Relaxed structures from a DFT study of Y in place of Hf paired with a vacancy of O at the 180° domain wall on (100) in polar orthorhombic (Pca21) HfO2

They can include metastable forms and reference structures, such as a clean host or a free molecule. Learned potentials proposed many of the starting structures, and made any amorphous part.

The defect with the wall at one place (Hf63O127Y, charge +1), relaxed in r2SCAN+rVV10:
191
Lattice="5.0433 5.0175 0 -5.0433 5.0175 0 0.0001 -0.3324 41.897" pbc="T T T"
O -1.276 3.887 0.121
O 3.767 3.887 0.121
O -3.838 6.079 0.498
O 1.205 6.079 0.498
Hf -0.196 2.425 1.137
Hf -0.196 7.442 1.137
Hf -2.68 4.748 1.467
Hf 2.364 4.748 1.467
O -1.027 5.846 2.1
O 4.016 5.846 2.1
O 1.078 3.405 2.499
O 1.077 8.422 2.499
O -1.447 3.421 2.729
O -1.447 8.439 2.729
O -3.472 5.788 3.203
O 1.571 5.788 3.203
Hf -0.205 4.799 3.748
Hf 4.839 4.799 3.748
Hf 2.325 2.434 4.079
Hf 2.325 7.452 4.079
O -0.919 1.454 4.658
O -0.919 6.471 4.658
O 1.066 3.814 5.133
O 1.066 8.831 5.133
O -1.46 3.824 5.331
O 3.583 3.824 5.331
O -3.433 6.485 5.849
O 1.611 6.485 5.849
Hf -0.203 2.464 6.36
Hf -0.203 7.482 6.361
Hf -2.724 4.794 6.692
Hf 2.32 4.794 6.692
O -0.91 5.792 7.249
O 4.134 5.791 7.248
O 1.057 3.444 7.765
O 1.057 8.462 7.765
O -1.463 3.434 7.941
O -1.463 8.452 7.943
O -3.423 5.793 8.474
O 1.62 5.793 8.474
Hf -0.21 4.819 8.967
Hf 4.833 4.821 8.968
Hf 2.307 2.482 9.305
Hf 2.309 7.499 9.305
O -0.905 1.503 9.858
O -0.908 6.515 9.862
O 1.048 3.854 10.385
O 1.049 8.871 10.383
O -1.473 3.865 10.552
O 3.568 3.861 10.552
O -3.43 6.532 11.093
O 1.611 6.528 11.092
Hf -0.217 2.494 11.578
Hf -0.218 7.509 11.572
Hf -2.74 4.829 11.913
Hf 2.3 4.824 11.917
O -0.924 5.828 12.488
O 4.127 5.813 12.464
O 1.038 3.471 13.004
O 1.034 8.493 12.997
O -1.482 3.461 13.162
O 3.566 3.454 13.17
O -3.439 5.818 13.708
O 1.6 5.827 13.703
Hf -0.226 4.845 14.191
Hf 4.817 4.841 14.177
Hf 2.295 2.508 14.535
Hf 2.272 7.546 14.517
O -0.951 1.521 15.067
O -0.928 6.519 15.153
O -4.02 3.889 15.619
O 1.038 3.881 15.615
O -1.493 3.916 15.766
O 3.56 3.885 15.773
O 1.589 1.538 16.314
O 1.588 6.565 16.309
Hf -0.256 2.485 16.743
Hf -0.232 7.559 16.824
Hf 2.326 4.892 17.125
Hf -2.774 4.856 17.159
O -0.908 0.805 17.681
O -1.004 5.961 17.93
O 1.006 3.485 18.203
O 1.036 8.523 18.215
O -1.482 3.437 18.3
O 3.544 3.507 18.411
O -3.453 5.852 18.935
O 1.547 5.863 18.881
Hf -0.185 4.704 19.324
Hf 4.836 4.847 19.463
Hf 2.181 2.615 19.736
Hf 2.303 7.536 19.782
O -0.987 1.471 20.34
O -4.004 3.863 20.811
O 1.099 4.014 20.794
O -1.384 3.927 20.859
O 3.62 3.58 20.99
O 1.587 1.677 21.426
O 1.577 6.578 21.496
Hf -0.159 2.592 22.097
Hf -0.049 7.682 22.289
Hf 2.394 4.914 22.418
Y -2.683 4.952 22.412
O -0.737 5.934 22.848
O -0.819 0.847 22.887
O 1.134 3.592 23.407
O 1.107 8.549 23.625
O -1.345 3.523 23.676
O 3.633 3.61 23.698
O 1.723 5.932 24.107
O -3.477 6.023 24.187
Hf -0.114 4.957 24.697
Hf -0.147 -0.033 24.781
Hf -2.659 2.614 25.11
Hf 2.364 2.598 25.077
O -0.912 1.603 25.64
O -0.888 6.623 25.558
O -3.919 4.008 26.129
O 1.116 3.985 26.056
O -1.397 4.003 26.306
O 3.646 3.983 26.337
O 1.555 1.582 26.74
O 1.531 6.566 26.695
Hf -0.11 2.667 27.365
Hf -0.112 7.67 27.365
Hf -2.679 4.982 27.698
Hf 2.376 4.984 27.692
O -1.28 1.337 28.319
O -1.273 6.345 28.316
O 1.281 3.532 28.691
O 1.279 8.532 28.704
O -1.221 3.792 28.93
O 3.823 3.79 28.937
O -3.702 5.985 29.3
O 1.344 5.988 29.291
Hf -2.304 2.336 29.975
Hf -2.305 7.353 29.974
Hf -4.862 4.659 30.304
Hf 0.181 4.667 30.298
O -1.478 5.753 30.905
O 3.566 5.751 30.906
O 1.458 3.311 31.301
O 1.459 8.327 31.311
O -1.059 3.337 31.541
O -1.061 8.352 31.544
O -4.072 5.702 31.999
O 0.97 5.703 31.996
Hf -2.306 4.703 32.586
Hf 2.736 4.704 32.585
Hf 0.202 2.336 32.912
Hf 0.203 7.354 32.914
O -1.593 1.358 33.468
O -1.591 6.375 33.469
O -3.588 3.723 33.937
O 1.454 3.721 33.933
O -1.064 3.722 34.15
O 3.979 3.723 34.15
O 0.924 1.364 34.64
O 0.926 6.38 34.64
Hf -2.324 2.376 35.202
Hf -2.324 7.393 35.201
Hf -4.848 4.706 35.525
Hf 0.195 4.706 35.525
O -1.603 5.713 36.071
O 3.441 5.713 36.071
O -3.593 3.354 36.563
O 1.451 3.354 36.562
O -1.074 3.359 36.777
O -1.074 8.376 36.777
O 0.92 0.706 37.243
O 0.92 5.723 37.243
Hf -2.331 4.741 37.813
Hf 2.712 4.741 37.813
Hf 0.198 2.372 38.141
Hf 0.198 7.39 38.141
O -1.572 1.381 38.711
O -1.572 6.398 38.711
O -3.603 3.746 39.17
O 1.44 3.746 39.17
O -1.085 3.768 39.407
O 3.958 3.768 39.407
O 1.021 1.325 39.806
O 1.021 6.342 39.806
Hf -2.368 2.421 40.425
Hf 2.675 2.421 40.425
Hf -4.854 4.746 40.753
Hf 0.189 4.746 40.753
O -1.212 1.091 41.412
O -1.212 6.109 41.411
O 1.268 3.285 41.782
O 1.268 8.302 41.782
